Relaxed structures from a DFT study of interstitial H in amorphous In-Ga-Zn oxide (In:Ga:Zn = 1:2:1)

They can include metastable forms and reference structures, such as a clean host or a free molecule. Learned potentials proposed many of the starting structures, and made any amorphous part.

A periodic cell (Ga36HIn18O99Zn18, charge +1), relaxed in HSE06:
172
Lattice="12.8631 0 0 0 12.8631 0 0 0 12.8631" pbc="T T T"
O 5.207 12.377 0.117
In 4.007 1.213 0.204
O 9.819 5.157 0.345
Ga 1.949 5.995 0.305
O 3.575 5.092 0.435
In 3.091 9.66 0.406
O 12.51 9.782 0.396
O 7.128 9.899 0.399
Zn 0.22 1.803 0.636
O 6.758 5.019 0.602
O 11.954 7.157 0.592
O 2.021 7.821 0.567
O 8.214 7.386 0.696
Ga 10.262 2.872 0.85
O 11.979 3.805 0.785
O 2.191 2.225 0.883
Ga 6.696 3.192 1.167
In 6.207 8.3 1.229
O 4.858 2.797 1.277
Ga 0.389 8.389 1.277
O 0.191 12.529 1.43
O 8.513 2.776 1.622
Ga 3.045 3.701 1.617
O 11.333 1.573 1.651
In 10.167 6.871 1.716
O 1.501 5.014 1.842
Ga 5.004 11.623 1.772
O 9.768 11.897 1.775
O 4.7 9.777 1.899
O 3.445 12.755 1.978
O 1.98 10.286 2.082
Ga 12.666 4.511 2.344
Ga 1.712 12.051 2.357
Ga 11.395 12.681 2.389
O 10.295 8.665 2.808
O 6 7.255 2.949
O 6.227 12.248 2.91
Zn 7.011 5.643 3.064
O 11.459 5.686 3.126
O 0.339 8.316 3.079
In 8.201 11.698 3.195
O 6.619 3.726 3.293
O 8.838 6.315 3.288
Zn 3.036 1.33 3.416
Zn 8.234 2.405 3.484
O 3.235 3.332 3.466
O 0.144 3.312 3.707
Zn 2.017 9.225 3.74
Ga 11.724 9.332 3.719
O 1.462 0.306 3.769
Zn 8.692 8.336 3.79
O 7.272 9.71 3.796
O 11.915 11.154 3.807
O 11.119 0.618 4.062
In 5.227 8.964 4.077
O 8.183 0.713 4.248
O 3.405 7.991 4.171
Ga 11.701 2.282 4.396
O 9.989 3.317 4.355
Ga 9.929 5.328 4.46
In 5.045 3.35 4.604
Zn 12.689 6.647 4.648
Zn 1.775 3.985 4.677
Zn 5.347 12.323 4.651
O 4.399 1.201 4.86
O 4.269 10.718 4.883
O 9.338 11.005 4.876
O 1.539 5.846 5.1
Zn 0.753 12.161 5.166
H 9.741 3.12 5.269
O 12.063 8.421 5.32
O 1.592 10.316 5.313
Ga 10.743 12.088 5.267
Ga 3.143 6.69 5.389
O 8.361 5.16 5.54
O 4.451 5.345 5.479
O 11.185 5.688 5.743
O 8.971 8.264 5.805
In 7.77 10.045 5.905
O 6.202 8.293 6.005
O 6.723 11.942 6
Ga 7.993 0.58 6.098
O 11.889 2.278 6.222
O 2.092 2.685 6.173
O 7.303 2.344 6.39
Ga 3.086 10.892 6.378
Ga 3.411 1.381 6.481
In 7.625 6.8 6.519
O 12.177 12.165 6.495
O 9.776 0.33 6.618
Zn 0.29 9.691 6.576
O 2.333 12.661 6.592
O 4.753 3.024 6.703
Zn 10.701 8.009 6.66
Zn 8.111 3.961 7.045
O 3.394 7.617 7.057
Ga 0.596 2.728 7.191
Ga 4.753 4.814 7.236
Ga 11.439 0.865 7.44
Ga 11.175 5.023 7.467
O 4.499 10.665 7.633
O 6.514 5.232 7.659
In 5.135 8.733 7.709
Ga 6.048 1.919 7.757
O 11.746 9.324 7.759
O 4.553 0.714 7.877
O 12.81 4.275 7.858
O 7.208 10.15 7.949
O 1.697 10.468 7.92
Ga 6.063 11.749 7.949
O 7.235 0.392 8.012
O 9.735 4.029 8.061
O 0.388 1.215 8.197
O 10.967 6.725 8.206
Ga 1.163 12.353 8.205
O 8.265 7.045 8.464
O 3.696 5.297 8.633
Ga 2.79 6.923 8.671
Zn 8.939 0.357 8.944
O 1.057 6.559 8.936
O 10.679 1.329 9.109
Zn 12.456 7.749 9.064
O 9.662 11.436 9.072
Ga 11.335 10.456 9.161
O 5.697 2.889 9.256
Ga 8.474 10.057 9.314
O 5.55 7.659 9.415
O 12.559 11.839 9.361
In 6.86 6.038 9.65
Ga 9.708 7.196 9.607
O 2.39 12.514 9.623
Ga 4.142 0.198 9.701
O 9.963 9.038 9.701
O 2.109 3.177 9.757
In 0.725 4.673 9.8
O 5.605 11.988 9.83
Zn 3.948 3.67 9.896
O 3.046 8.314 9.937
In 9.925 3.188 10.005
In 1.836 10.106 9.976
O 8.177 1.881 10.108
O 12.688 9.328 10.259
Zn 11.715 0.454 10.493
O 11.679 4.118 10.509
Zn 1.793 1.475 10.59
Ga 6.787 3.187 10.693
O 7.374 9.712 10.696
O 8.109 4.546 10.751
O 5.438 4.743 10.915
O 11.083 6.921 10.857
Ga 4.678 8.297 10.887
O 3.827 1.466 11.023
O 8.251 7.089 11.072
O 0.364 0.895 11.71
In 6.288 11.188 11.7
O 0.946 5.517 11.755
In 11.453 8.707 11.844
O 4.545 9.846 11.776
O 11.091 11.977 11.825
Ga 8.338 1.28 11.897
O 1.975 10.802 11.902
O 9.915 2.22 12.032
Ga 8.181 8.755 12.131
O 8.192 12.356 12.116
In 11.722 5.362 12.165
O 6.819 2.287 12.338
Ga 8.27 5.743 12.428
O 5.232 7.301 12.398
In 0.177 11.643 12.402
O 9.743 9.625 12.494
Ga 5.18 5.471 12.569
Ga 9.657 11.439 12.819

A periodic cell (Ga36HIn18O99Zn18, charge -1), relaxed in r2SCAN:
172
Lattice="12.8631 0 0 0 12.8631 0 0 0 12.8631" pbc="T T T"
O 5.232 12.336 0.144
In 4.012 1.171 0.34
Ga 1.966 5.968 0.298
O 3.582 5.03 0.384
O 9.817 5.089 0.357
In 3.114 9.653 0.404
O 12.534 9.774 0.381
O 7.119 9.852 0.394
O 6.759 4.973 0.542
O 11.982 7.142 0.579
O 2.04 7.803 0.554
Zn 0.254 1.797 0.708
O 8.245 7.345 0.702
O 12.022 3.79 0.824
Ga 10.28 2.864 0.864
O 2.188 2.184 1.112
Ga 6.716 3.167 1.219
O 4.866 2.794 1.345
In 6.25 8.223 1.257
Ga 0.409 8.383 1.282
O 0.245 12.51 1.438
O 8.518 2.624 1.549
O 11.337 1.503 1.572
Ga 3.098 3.715 1.697
In 10.198 6.835 1.734
Ga 5.041 11.553 1.785
O 9.843 11.832 1.764
O 1.551 5.024 1.866
O 4.72 9.707 1.915
O 3.49 12.692 2.036
O 1.991 10.251 2.085
Ga 12.712 4.503 2.394
Ga 1.746 12.02 2.391
Ga 11.443 12.674 2.411
O 10.284 8.669 2.789
O 6.253 12.192 2.925
O 6.003 7.192 2.994
O 11.548 5.749 3.112
O 0.336 8.329 3.086
In 8.243 11.592 3.138
O 6.705 3.702 3.224
Zn 7.036 5.606 3.186
O 8.866 6.291 3.315
Zn 2.983 1.41 3.415
Zn 8.431 2.383 3.501
O 3.329 3.37 3.544
Ga 11.701 9.35 3.711
O 1.504 0.285 3.792
O 0.182 3.313 3.762
Zn 8.717 8.277 3.818
Zn 1.993 9.245 3.777
O 7.302 9.654 3.76
O 11.936 11.164 3.774
O 10.04 3.38 4.031
O 8.351 0.599 4.12
O 11.242 0.65 4.076
In 5.226 8.949 4.083
O 3.38 7.998 4.157
Ga 11.57 2.412 4.423
Ga 9.895 5.177 4.454
Zn 12.653 6.66 4.612
Zn 5.315 12.312 4.63
In 5.262 3.21 4.684
Zn 1.836 4 4.709
O 4.398 1.187 4.839
O 4.238 10.71 4.869
O 9.397 10.924 4.872
O 1.495 5.863 5.12
Ga 10.719 12.13 5.236
Zn 0.739 12.251 5.219
O 12.044 8.45 5.322
O 1.573 10.349 5.335
O 4.375 5.324 5.432
Ga 3.11 6.699 5.376
O 8.258 5.069 5.511
O 11.116 5.722 5.726
O 8.96 8.218 5.825
Ga 7.962 0.572 5.947
O 7.098 2.282 5.899
In 7.781 10.033 5.909
O 6.72 11.919 5.944
O 6.214 8.331 5.988
O 11.886 2.316 6.24
O 2.135 2.673 6.192
Ga 3.087 10.897 6.399
Ga 3.47 1.372 6.489
In 7.595 6.741 6.509
O 12.142 12.137 6.502
O 9.757 0.37 6.555
Zn 10.699 7.964 6.642
Zn 0.222 9.804 6.56
O 2.345 12.68 6.593
O 4.754 3.07 6.82
Zn 8.204 3.714 6.88
O 3.413 7.615 7.065
Ga 0.616 2.722 7.18
Ga 4.609 4.896 7.206
Ga 11.412 0.889 7.407
Ga 11.199 5.002 7.427
O 6.264 5.522 7.643
O 4.51 10.671 7.637
O 4.716 0.645 7.733
Ga 6.165 2.075 7.745
In 5.185 8.745 7.729
O 0.01 4.318 7.796
O 11.733 9.358 7.769
O 7.319 0.508 7.87
O 1.719 10.514 7.949
Ga 6.015 11.886 7.897
O 9.793 3.969 7.987
O 7.209 10.212 7.955
O 0.353 1.207 8.181
H 7.294 3.261 8.246
O 11.011 6.714 8.202
Ga 1.266 12.424 8.268
O 8.315 6.968 8.449
O 3.558 5.263 8.66
Ga 2.775 6.948 8.68
Zn 8.918 0.359 8.929
O 1.036 6.604 8.94
Zn 12.469 7.81 8.974
O 10.666 1.309 9.102
O 9.704 11.453 9.063
Ga 11.38 10.496 9.205
Ga 8.498 10.074 9.291
O 5.401 2.381 9.505
O 5.584 7.685 9.45
O 12.683 11.832 9.465
In 6.862 6 9.618
Ga 9.727 7.175 9.596
O 2.564 12.743 9.561
Ga 4.344 0.548 9.732
O 2.05 3.134 9.737
O 9.969 9.025 9.703
In 0.717 4.686 9.765
O 5.692 12.141 9.826
Zn 3.864 3.656 9.932
In 9.869 3.186 9.975
O 3.044 8.303 9.973
In 1.847 10.104 9.987
O 8.15 1.794 10.167
O 12.694 9.303 10.263
Zn 11.717 0.503 10.505
O 11.666 4.103 10.471
Zn 1.798 1.448 10.647
Ga 6.716 3.056 10.679
O 8.061 4.466 10.726
O 7.407 9.727 10.688
O 5.413 4.665 10.828
O 11.018 6.869 10.902
Ga 4.692 8.285 10.908
O 8.21 7.052 11.072
O 3.717 1.514 11.236
O 0.342 0.917 11.75
O 0.957 5.491 11.746
In 6.308 11.212 11.669
In 11.458 8.667 11.846
O 4.567 9.85 11.768
O 11.097 11.928 11.758
O 2.012 10.837 11.896
Ga 8.357 1.288 11.989
O 9.951 2.23 12.011
Ga 8.181 8.729 12.121
In 11.73 5.308 12.17
O 8.211 12.347 12.176
O 6.782 2.242 12.373
Ga 8.272 5.695 12.42
O 5.229 7.25 12.397
In 0.185 11.653 12.392
Ga 5.188 5.404 12.508
O 9.747 9.593 12.505
Ga 9.692 11.415 12.813

A periodic cell (Ga36HIn18O99Zn18, charge -1), relaxed in HSE06:
172
Lattice="12.8631 0 0 0 12.8631 0 0 0 12.8631" pbc="T T T"
O 5.243 12.334 0.137
In 4.043 1.173 0.344
O 9.801 5.167 0.34
Ga 1.947 5.957 0.303
O 3.567 5.029 0.387
In 3.1 9.64 0.395
O 12.538 9.764 0.377
O 7.086 9.852 0.374
O 6.747 4.982 0.532
O 11.955 7.153 0.585
O 2.027 7.792 0.556
Zn 0.271 1.753 0.707
O 8.21 7.369 0.699
O 11.96 3.796 0.84
Ga 10.283 2.807 0.873
O 2.203 2.171 1.104
Ga 6.726 3.182 1.211
In 6.226 8.226 1.236
O 4.879 2.797 1.339
Ga 0.397 8.37 1.278
O 0.257 12.487 1.44
O 11.355 1.465 1.556
O 8.525 2.662 1.571
Ga 3.09 3.706 1.689
In 10.178 6.834 1.742
Ga 5.055 11.542 1.769
O 9.83 11.83 1.766
O 1.527 4.999 1.854
O 4.713 9.707 1.899
O 3.507 12.691 2.021
O 2.012 10.255 2.075
Ga 12.685 4.495 2.394
Ga 1.766 12.018 2.383
Ga 11.447 12.647 2.415
O 10.286 8.658 2.794
O 6.263 12.175 2.911
O 5.999 7.217 2.979
O 11.54 5.753 3.114
O 0.341 8.346 3.079
O 6.684 3.72 3.234
Zn 7.028 5.627 3.178
In 8.247 11.607 3.153
O 8.862 6.295 3.327
Zn 3.002 1.395 3.405
Zn 8.418 2.403 3.521
O 3.324 3.363 3.532
Ga 11.704 9.343 3.707
O 1.525 0.265 3.79
O 0.163 3.311 3.761
Zn 8.724 8.29 3.835
Zn 2.006 9.247 3.77
O 7.304 9.665 3.782
O 11.914 11.157 3.765
O 8.342 0.608 4.121
O 11.239 0.649 4.068
O 10.036 3.382 4.063
In 5.239 8.953 4.083
O 3.396 8.01 4.178
Ga 11.562 2.406 4.434
Ga 9.893 5.182 4.465
Zn 12.647 6.65 4.622
Zn 5.335 12.314 4.62
In 5.244 3.221 4.674
Zn 1.827 3.986 4.702
O 4.408 1.196 4.834
O 4.256 10.711 4.862
O 9.384 10.945 4.88
O 1.502 5.858 5.107
Ga 10.722 12.133 5.231
Zn 0.767 12.252 5.236
O 12.047 8.45 5.316
O 1.593 10.344 5.346
O 4.369 5.317 5.422
Ga 3.111 6.692 5.367
O 8.272 5.095 5.536
O 11.127 5.704 5.731
O 8.959 8.236 5.844
Ga 7.971 0.573 5.95
O 7.124 2.284 5.907
In 7.777 10.044 5.912
O 6.727 11.931 5.946
O 6.218 8.334 5.998
O 11.902 2.298 6.24
O 2.142 2.67 6.207
Ga 3.11 10.902 6.391
Ga 3.482 1.368 6.484
In 7.606 6.757 6.525
O 12.141 12.131 6.487
O 9.765 0.371 6.56
Zn 0.241 9.793 6.564
O 2.365 12.673 6.596
Zn 10.709 7.977 6.652
O 4.775 3.079 6.798
Zn 8.226 3.71 6.875
O 3.401 7.59 7.07
Ga 0.62 2.711 7.188
Ga 4.621 4.897 7.192
Ga 11.428 0.876 7.407
Ga 11.199 4.994 7.433
O 6.244 5.572 7.642
O 4.532 10.653 7.616
O 4.732 0.656 7.722
Ga 6.176 2.079 7.735
In 5.159 8.721 7.715
O 12.862 4.291 7.823
O 11.767 9.335 7.779
O 7.324 0.513 7.873
O 7.237 10.241 7.947
Ga 6.025 11.885 7.896
O 9.806 3.949 7.991
O 1.744 10.52 7.975
O 0.364 1.185 8.168
H 7.267 3.303 8.247
O 10.991 6.702 8.199
Ga 1.297 12.418 8.29
O 8.313 6.943 8.458
O 3.564 5.247 8.641
Ga 2.759 6.913 8.676
Zn 8.941 0.367 8.901
O 1.028 6.574 8.965
Zn 12.436 7.76 9.028
O 10.687 1.309 9.104
O 9.731 11.459 9.074
Ga 11.387 10.479 9.193
Ga 8.506 10.099 9.29
O 5.587 7.711 9.449
O 5.404 2.391 9.5
O 12.698 11.808 9.463
O 2.588 12.808 9.546
In 6.849 6.013 9.614
Ga 9.714 7.184 9.6
Ga 4.366 0.569 9.73
O 9.959 9.028 9.672
O 2.042 3.16 9.797
In 0.687 4.671 9.795
O 5.69 12.144 9.819
Zn 3.864 3.667 9.927
In 9.87 3.181 9.972
O 3.03 8.267 9.97
In 1.804 10.034 9.986
O 8.158 1.818 10.15
O 12.669 9.286 10.277
Zn 11.735 0.469 10.497
O 11.635 4.121 10.489
Zn 1.828 1.452 10.672
Ga 6.72 3.078 10.669
O 8.046 4.49 10.715
O 7.418 9.756 10.684
O 5.408 4.681 10.827
O 11.034 6.893 10.883
Ga 4.674 8.278 10.903
O 8.204 7.075 11.068
O 3.748 1.511 11.252
O 0.361 0.891 11.75
In 6.291 11.208 11.655
O 0.916 5.487 11.768
O 4.549 9.838 11.766
O 11.109 11.93 11.782
In 11.439 8.672 11.865
O 1.99 10.795 11.87
Ga 8.346 1.287 11.957
O 9.929 2.232 12.016
Ga 8.167 8.748 12.119
In 11.695 5.321 12.181
O 8.21 12.355 12.164
O 6.798 2.264 12.363
Ga 8.251 5.727 12.414
O 5.205 7.246 12.391
In 0.191 11.638 12.397
Ga 5.172 5.403 12.507
O 9.735 9.607 12.492
Ga 9.686 11.428 12.811

A periodic cell (Ga36HIn18O99Zn18, charge -1), relaxed in r2SCAN:
172
Lattice="12.8631 0 0 0 12.8631 0 0 0 12.8631" pbc="T T T"
O 5.249 12.429 0.126
In 3.946 1.205 0.18
Ga 1.959 5.997 0.333
O 3.586 5.102 0.423
O 6.781 5.052 0.432
O 9.814 5.177 0.376
In 3.123 9.679 0.415
O 12.522 9.793 0.372
O 7.204 9.978 0.426
O 11.99 7.173 0.576
O 2.045 7.831 0.571
Zn 0.193 1.821 0.656
O 8.226 7.424 0.698
O 2.139 2.241 0.881
O 11.961 3.79 0.863
Ga 10.209 2.873 0.978
O 4.79 2.775 1.235
Ga 6.638 3.3 1.243
In 6.211 8.378 1.192
Ga 0.415 8.421 1.28
O 0.219 12.53 1.431
O 11.308 1.51 1.612
Ga 3.074 3.689 1.629
O 8.433 2.701 1.677
In 10.212 6.896 1.732
Ga 5.053 11.693 1.79
O 9.83 11.863 1.808
O 1.521 5.007 1.866
O 4.723 9.846 1.904
O 3.453 12.755 1.968
O 1.971 10.259 2.084
Ga 12.689 4.494 2.413
Ga 1.731 12.032 2.359
Ga 11.446 12.691 2.449
O 10.307 8.733 2.778
O 6.28 4.19 2.908
O 6.009 7.406 2.941
O 6.286 12.274 2.949
Zn 7.062 5.839 3.035
O 11.529 5.757 3.12
O 0.338 8.324 3.08
In 8.27 11.625 3.224
O 8.892 6.374 3.311
Zn 3.029 1.338 3.426
O 3.245 3.307 3.485
Zn 8.332 2.307 3.596
Ga 11.729 9.353 3.733
O 1.483 0.295 3.756
O 0.13 3.32 3.8
Zn 8.741 8.351 3.812
Zn 2.005 9.211 3.756
O 7.327 9.736 3.823
O 11.981 11.168 3.813
O 9.993 3.356 4.022
O 11.274 0.638 4.139
In 5.225 9.015 4.082
H 6.69 2.218 4.208
O 3.404 7.992 4.156
O 8.471 0.544 4.337
Ga 9.902 5.178 4.414
Ga 11.525 2.417 4.473
In 5.2 3.279 4.474
Zn 12.668 6.621 4.63
Zn 1.807 3.973 4.694
Zn 5.376 12.34 4.677
O 4.326 1.099 4.877
O 4.273 10.737 4.899
O 9.481 10.873 4.935
O 1.531 5.845 5.108
Zn 0.729 12.198 5.142
O 12.069 8.409 5.323
O 1.583 10.333 5.293
Ga 10.762 12.118 5.309
O 4.45 5.329 5.447
Ga 3.155 6.674 5.368
O 8.292 5.097 5.466
O 11.135 5.661 5.72
O 8.973 8.215 5.816
In 7.82 10.027 5.94
O 6.213 8.292 5.98
O 6.752 11.924 6.023
Ga 8.058 0.526 6.161
O 2.111 2.704 6.219
O 11.836 2.335 6.306
Ga 3.064 10.905 6.38
Ga 3.429 1.389 6.49
In 7.607 6.741 6.484
O 12.245 12.189 6.548
O 7.448 2.253 6.582
Zn 10.697 7.986 6.643
Zn 0.27 9.712 6.551
O 2.312 12.672 6.611
O 9.822 0.236 6.717
O 4.83 2.969 6.669
Zn 8.262 3.899 6.959
O 3.389 7.644 7.029
Ga 0.595 2.748 7.204
Ga 4.767 4.762 7.175
Ga 11.198 5.019 7.443
Ga 11.432 0.897 7.494
O 6.514 5.212 7.64
O 4.476 10.664 7.647
In 5.145 8.729 7.688
O 11.712 9.359 7.736
Ga 6.081 1.883 7.805
O 4.56 0.686 7.895
O 12.854 4.329 7.853
O 1.666 10.445 7.89
O 7.185 10.099 7.974
Ga 6.048 11.72 7.976
O 7.237 0.305 8.105
O 9.757 4.094 8.12
O 11.025 6.737 8.192
Ga 1.101 12.35 8.156
O 0.387 1.256 8.26
O 8.296 7.038 8.433
O 3.69 5.285 8.568
Ga 2.825 6.935 8.649
O 1.089 6.605 8.96
Zn 12.499 7.804 8.989
Zn 8.912 0.342 9.071
O 9.634 11.419 9.134
O 10.647 1.346 9.158
Ga 11.32 10.467 9.172
O 5.676 2.849 9.294
Ga 8.467 10.011 9.328
O 5.568 7.655 9.401
O 12.527 11.864 9.366
In 6.875 6.018 9.611
Ga 9.736 7.16 9.589
O 2.352 12.455 9.596
Ga 4.105 0.161 9.695
O 2.115 3.197 9.739
O 9.976 9.009 9.707
In 0.73 4.709 9.811
Zn 3.948 3.691 9.855
O 3.085 8.352 9.91
O 5.559 11.938 9.857
In 1.873 10.154 9.961
In 9.903 3.212 10.056
O 8.161 1.87 10.175
O 12.708 9.337 10.237
Zn 11.706 0.493 10.519
Zn 1.753 1.496 10.547
O 11.719 4.064 10.547
Ga 6.769 3.196 10.723
O 8.122 4.543 10.714
O 7.358 9.691 10.715
O 5.408 4.779 10.855
O 11.079 6.864 10.866
Ga 4.717 8.343 10.864
O 3.767 1.433 10.995
O 8.267 7.101 11.054
O 0.365 0.915 11.706
In 6.331 11.232 11.72
O 0.953 5.517 11.778
In 11.48 8.674 11.822
O 4.59 9.877 11.792
O 11.096 12.004 11.825
O 2.01 10.83 11.913
Ga 8.316 1.342 12.006
O 9.889 2.297 12.106
Ga 8.218 8.768 12.142
O 8.22 12.395 12.149
In 11.73 5.319 12.209
O 6.779 2.338 12.382
Ga 8.289 5.766 12.405
O 5.22 7.346 12.387
In 0.189 11.66 12.395
Ga 5.171 5.507 12.521
O 9.781 9.645 12.467
Ga 9.685 11.456 12.848

A periodic cell (Ga36HIn18O99Zn18, charge -1), relaxed in HSE06:
172
Lattice="12.8631 0 0 0 12.8631 0 0 0 12.8631" pbc="T T T"
O 5.271 12.423 0.146
In 4.042 1.237 0.224
O 9.813 5.275 0.349
Ga 1.946 5.983 0.333
O 3.583 5.106 0.436
In 3.122 9.651 0.406
O 12.532 9.788 0.383
O 7.172 9.97 0.406
O 6.772 5.064 0.481
O 11.983 7.187 0.578
O 2.042 7.814 0.574
Zn 0.273 1.748 0.663
O 8.191 7.448 0.694
O 2.201 2.229 0.879
Ga 10.283 2.773 0.932
O 11.916 3.813 0.861
Ga 6.72 3.276 1.21
In 6.209 8.366 1.185
O 4.852 2.836 1.279
Ga 0.417 8.409 1.279
O 0.247 12.481 1.419
O 8.508 2.578 1.539
O 11.402 1.47 1.587
Ga 3.07 3.695 1.636
In 10.217 6.905 1.743
Ga 5.047 11.659 1.791
O 9.821 11.883 1.806
O 1.507 4.977 1.852
O 4.724 9.817 1.893
O 3.471 12.755 1.975
O 2.018 10.255 2.083
Ga 12.664 4.489 2.407
Ga 1.757 12.02 2.352
Ga 11.467 12.658 2.447
O 10.333 8.734 2.782
O 5.996 7.343 2.906
O 6.74 3.974 3.034
Zn 7.088 5.809 2.973
O 6.256 12.238 2.964
O 11.552 5.78 3.123
O 0.367 8.346 3.078
In 8.249 11.726 3.223
O 8.911 6.404 3.325
Zn 3.007 1.318 3.456
Zn 8.271 2.482 3.525
O 3.256 3.306 3.486
O 1.449 0.27 3.743
Ga 11.759 9.351 3.726
O 0.109 3.313 3.789
Zn 8.763 8.387 3.818
Zn 2.046 9.213 3.76
O 7.314 9.735 3.82
O 11.957 11.171 3.814
O 9.997 3.405 3.989
O 11.213 0.65 4.106
In 5.252 8.977 4.077
H 6.358 1.973 4.213
O 3.432 7.972 4.154
O 8.359 0.704 4.271
Ga 9.924 5.212 4.425
Ga 11.491 2.421 4.457
In 5.18 3.243 4.487
Zn 12.685 6.618 4.647
Zn 1.786 3.953 4.693
Zn 5.339 12.322 4.691
O 4.201 0.997 4.941
O 4.282 10.679 4.921
O 9.404 10.978 4.896
O 1.555 5.834 5.1
Zn 0.734 12.187 5.167
O 12.081 8.415 5.319
O 1.592 10.327 5.306
Ga 10.743 12.143 5.292
O 4.477 5.299 5.419
Ga 3.179 6.649 5.354
O 8.352 5.152 5.516
O 11.171 5.654 5.727
O 8.98 8.281 5.833
In 7.796 10.067 5.916
O 6.218 8.284 5.991
O 6.755 11.964 6.014
Ga 8.025 0.595 6.099
O 2.073 2.695 6.229
O 11.811 2.328 6.285
Ga 3.067 10.901 6.391
Ga 3.377 1.376 6.535
In 7.637 6.781 6.498
O 12.188 12.191 6.525
O 7.403 2.297 6.572
Zn 0.292 9.691 6.57
O 2.272 12.647 6.649
O 9.776 0.283 6.682
O 4.784 2.963 6.683
Zn 10.711 8.011 6.653
Zn 8.244 3.924 6.979
O 3.401 7.614 7.023
Ga 0.551 2.74 7.194
Ga 4.784 4.76 7.162
Ga 11.412 0.889 7.475
Ga 11.189 5.028 7.455
O 6.515 5.239 7.638
O 4.491 10.662 7.644
In 5.134 8.726 7.675
Ga 6.042 1.894 7.8
O 11.737 9.344 7.752
O 4.517 0.706 7.935
O 12.829 4.307 7.88
O 1.68 10.433 7.916
O 7.2 10.131 7.952
Ga 6.055 11.729 7.982
O 7.196 0.343 8.103
O 9.758 4.091 8.127
O 0.365 1.242 8.236
O 11.001 6.741 8.193
Ga 1.114 12.35 8.204
O 8.29 7.041 8.446
O 3.701 5.285 8.549
Ga 2.813 6.916 8.638
Zn 8.901 0.365 9.014
O 1.086 6.577 8.972
O 10.649 1.34 9.144
Zn 12.472 7.76 9.062
O 9.645 11.439 9.105
Ga 11.32 10.462 9.162
O 5.676 2.879 9.289
Ga 8.47 10.048 9.313
O 5.578 7.683 9.395
O 12.527 11.851 9.363
In 6.869 6.036 9.609
Ga 9.726 7.19 9.596
O 2.354 12.458 9.63
Ga 4.106 0.15 9.723
O 9.965 9.035 9.691
O 2.125 3.211 9.819
Zn 3.955 3.725 9.848
In 0.72 4.689 9.828
O 3.079 8.324 9.906
O 5.56 11.932 9.862
In 9.916 3.206 10.041
In 1.857 10.109 9.965
O 8.17 1.897 10.17
O 12.697 9.337 10.255
Zn 11.701 0.477 10.516
O 11.693 4.107 10.547
Zn 1.802 1.493 10.61
Ga 6.784 3.209 10.701
O 8.108 4.572 10.729
O 7.378 9.731 10.707
O 11.105 6.913 10.845
O 5.416 4.803 10.864
Ga 4.707 8.334 10.86
O 3.794 1.399 11.049
O 8.267 7.129 11.051
O 0.376 0.887 11.705
In 6.325 11.233 11.719
O 0.93 5.514 11.789
In 11.471 8.698 11.844
O 4.58 9.865 11.787
O 11.107 11.985 11.829
O 1.994 10.775 11.902
Ga 8.328 1.356 12.004
O 9.939 2.253 12.052
Ga 8.208 8.792 12.135
In 11.707 5.348 12.205
O 8.221 12.411 12.153
O 6.773 2.343 12.352
Ga 8.271 5.805 12.407
O 5.211 7.34 12.384
In 0.196 11.638 12.384
Ga 5.168 5.505 12.532
O 9.772 9.657 12.475
Ga 9.682 11.471 12.848
